Relaxed structures from a DFT study of ZrCl4 adsorbed on bare In0.5Ga0.5As(110)

They can include metastable forms and reference structures, such as a clean host or a free molecule. Learned potentials proposed many of the starting structures, and made any amorphous part.

A slab (As30Cl4Ga15In15Zr), relaxed in r2SCAN+rVV10 with the first 24 atoms held:
65
Lattice="10.1604 0 0 -0.0606 14.3474 0 0 0 30" pbc="T T F"
As 9.29 2.441 5
As 2.495 7.223 5.001
As 5.863 12.005 5.002
As 2.868 0.101 5.187
As 6.235 4.884 5.186
As 9.6 9.665 5.185
In 0.324 0.246 5.726
In 3.692 5.027 5.726
In 7.057 9.808 5.729
Ga 7.025 2.679 5.833
Ga 0.23 7.46 5.834
Ga 3.598 12.243 5.835
As 5.894 1.146 7.337
In 0.028 3.471 7.277
As 9.26 5.927 7.338
In 3.393 8.253 7.279
As 2.467 10.711 7.339
In 6.761 13.036 7.279
Ga 3.418 1.101 7.382
Ga 6.785 5.884 7.382
Ga -0.008 10.668 7.379
As 2.648 3.445 7.492
As 6.013 8.226 7.495
As 9.381 13.01 7.493
As 5.927 4.776 9.434
As 9.287 9.538 9.425
As 2.496 14.341 9.446
In 6.86 2.332 9.462
As 9.48 2.274 9.533
Ga 3.445 4.674 9.497
As 2.678 7.046 9.536
In 0.049 7.078 9.494
Ga 6.81 9.454 9.496
As 6.04 11.822 9.527
In 3.416 11.893 9.475
Ga 0.012 14.259 9.494
As 2.536 3.515 11.491
As 5.905 8.257 11.48
Ga 6.847 13.138 11.462
As 9.296 13.111 11.511
As 6.069 1.074 11.587
Ga 0.069 3.432 11.611
As 9.431 5.782 11.63
Ga 3.439 8.205 11.606
As 2.615 10.555 11.589
In 3.444 1.057 11.712
In 6.799 5.78 11.732
In -0.014 10.627 11.67
Ga 0.355 7.352 13.119
Ga 3.478 12.187 13.122
Ga 7.1 2.451 13.337
In 3.689 5.005 13.278
In 7.108 9.662 13.291
In 0.207 0.225 13.429
As 5.909 12.006 13.487
As 9.492 2.634 13.794
As 2.688 7.362 13.793
As 6.145 4.616 14.005
As 9.582 9.428 13.974
As 2.688 14.244 14.011
Cl 6.392 0.96 15.201
Cl 9.192 13.347 15.713
Zr 6.804 12.916 15.865
Cl 7.141 10.622 16.479
Cl 5.308 13.275 17.625

A slab (As30Cl4Ga15In15Zr), relaxed in r2SCAN+rVV10 with the first 24 atoms held:
65
Lattice="10.1604 0 0 -0.0606 14.3474 0 0 0 30" pbc="T T F"
As 9.29 2.441 5
As 2.495 7.223 5.001
As 5.863 12.005 5.002
As 2.868 0.101 5.187
As 6.235 4.884 5.186
As 9.6 9.665 5.185
In 0.324 0.246 5.726
In 3.692 5.027 5.726
In 7.057 9.808 5.729
Ga 7.025 2.679 5.833
Ga 0.23 7.46 5.834
Ga 3.598 12.243 5.835
As 5.894 1.146 7.337
In 0.028 3.471 7.277
As 9.26 5.927 7.338
In 3.393 8.253 7.279
As 2.467 10.711 7.339
In 6.761 13.036 7.279
Ga 3.418 1.101 7.382
Ga 6.785 5.884 7.382
Ga -0.008 10.668 7.379
As 2.648 3.445 7.492
As 6.013 8.226 7.495
As 9.381 13.01 7.493
As 5.928 4.775 9.434
As 9.287 9.538 9.425
As 2.496 14.341 9.446
In 6.861 2.331 9.462
As 9.48 2.274 9.533
Ga 3.446 4.674 9.496
As 2.678 7.046 9.536
In 0.05 7.078 9.493
Ga 6.81 9.455 9.495
As 6.041 11.822 9.527
In 3.417 11.893 9.475
Ga 0.013 14.259 9.494
As 2.538 3.515 11.49
As 5.905 8.257 11.478
Ga 6.849 13.137 11.464
As 9.298 13.111 11.512
As 6.071 1.073 11.588
Ga 0.071 3.432 11.61
As 9.431 5.782 11.629
Ga 3.44 8.204 11.606
As 2.615 10.555 11.589
In 3.446 1.057 11.711
In 6.8 5.78 11.732
In -0.013 10.627 11.671
Ga 0.356 7.351 13.119
Ga 3.48 12.185 13.122
Ga 7.103 2.452 13.337
In 3.69 5.005 13.278
In 7.108 9.661 13.289
In 0.211 0.226 13.429
As 5.912 12.006 13.491
As 9.495 2.636 13.793
As 2.688 7.362 13.793
As 6.146 4.617 14.005
As 9.582 9.426 13.974
As 2.691 14.244 14.011
Cl 6.401 0.963 15.203
Cl 9.201 13.349 15.708
Zr 6.812 12.918 15.866
Cl 7.157 10.629 16.488
Cl 5.319 13.28 17.629
